Crystal record: ZnNi2Br6 (P-31m)

ZnNi2Br6 was derived from CdMn2Br6 (P-31m; itself a constructed crystal) by replacing Mn by Ni, then replacing Cd by Zn.

How was it computed?
r2SCAN+rVV10: meta-GGA DFT (our DFT code), gave the structure
G0W0@HSE06: many-body GW (VASP), at the r2SCAN+rVV10 geometry
rVV10: plane-wave DFT (our DFT code), relaxed for itself

Computing times, on virtual CPUs of a shared AMD EPYC server
Method | k-points | One run
r2SCAN+rVV10 (our DFT code) | 4×4×4 | 27 s on 2 CPUs
r2SCAN+rVV10 (VASP) | 4×4×4 | not given
rVV10 (our DFT code) | 4×4×4 | 32 s on 1 CPU
SCAN (VASP) | 4×4×4 | not given
DD-r2SCANH (VASP) | 3×3×2 | not given
HSE06 (our DFT code) | 3×3×3 | 48 s on 2 CPUs
G0W0@HSE06 (VASP) | 2×2×2 | not given
evGW@r2SCAN (VASP) | 2×2×2 | not given
G0W0+BSE (VASP) | 4×4×4 | not given
PBEsol+DMFT (w2dynamics) | 6×6×6 | not given
One run is the wall time to compute the 9-atom cell from scratch, at fixed geometry with those k-points, plus any analysis of its bands, orbitals and charges, which differs between methods. One run of DD-r2SCANH (VASP) leaves out the run for its permittivity. Semilocal runs correct the energies, forces and stresses of HSE06 (our DFT code) for a coarse k-mesh, and a single run's time leaves them out. The time of a method with +BSE in its name includes its semilocal bands and screening, but not the run whose gap it borrows. DMFT's k-points and times are for primitive cells, which can have fewer atoms, and one run covers its bands and all the iterations of its loop.

The G0W0@HSE06 gap is rough, as its basis and k-mesh aren't fully converged. The formation energy's elemental references include the Br2 molecule. Bulk ZnNi2Br6 was computed with parallel spins. At its relaxed geometry under rVV10, the lower of two antiparallel starts ends within 15 meV per magnetic atom, so the true order is left open.

What does the calculation predict?
Method | Band gap (eV) | Formation energy (eV/atom) | Spin moment per atom (μB) | Volume per atom (Å³)
r2SCAN+rVV10 | 1.88 | −0.992 | 0.44 | 23.92
G0W0@HSE06 | 5.16 | n/a | n/a | n/a
rVV10 | 0.83 | −0.801 | 0.44 | 24.50

In r2SCAN+rVV10 the valence edge is mainly Br p and Ni d; the conduction edge is mainly Ni d. evGW@r2SCAN tends to overestimate gaps. The self-consistent evGW@r2SCAN in the program VASP gives a band gap of 5.44 eV. Dynamical mean-field theory (PBEsol+DMFT in w2dynamics; U = 8.9 eV and J = 0.93 eV on Ni d; a static U of 3 eV on Br p) describes the paramagnet at 600 K. Such results depend on U and J, and a gap is typically 0.6 eV off. The paramagnet is an insulator, whose states are 31% Ni d just below the gap and 20% just above. It has a gap of about 3.8 eV and unscreened d moments of up to 1.9 μB. Excitons were added by the Bethe-Salpeter equation (G0W0+BSE, in VASP), on r2SCAN bands moved rigidly to the gap of G0W0@HSE06. In tests, such excitons' binding energies lay 10 to 90% above those of published calculations. The ions are held still. In a polar crystal their screening weakens the real binding, at times severalfold if it is well under 1 eV. In a magnet the binding energy is rough, and excitons that flip a spin are left out. Too narrow a borrowed gap puts the excitons too low by as much, and an index too high. In G0W0+BSE, the lowest direct exciton's binding energy is 3.12 eV and the lowest bright exciton's energy is 4.84 eV. The binding energy counts from the smallest direct gap, and that exciton is dark or weak.

What is known of its stability?
At 0 K, rVV10 finds no imaginary vibration at the zone centre.

Where are the atoms?
data_ZnNi2Br6
_symmetry_space_group_name_H-M 'P-31m'
_symmetry_Int_Tables_number 162
_cell_length_a 6.359
_cell_length_b 6.359
_cell_length_c 6.148
_cell_angle_alpha 90
_cell_angle_beta 90
_cell_angle_gamma 120
loop_
_atom_site_label
_atom_site_fract_x
_atom_site_fract_y
_atom_site_fract_z
Ni1 0.3333 0.6667 0
Br1 0 0.3403 0.2336
Zn1 0 0 0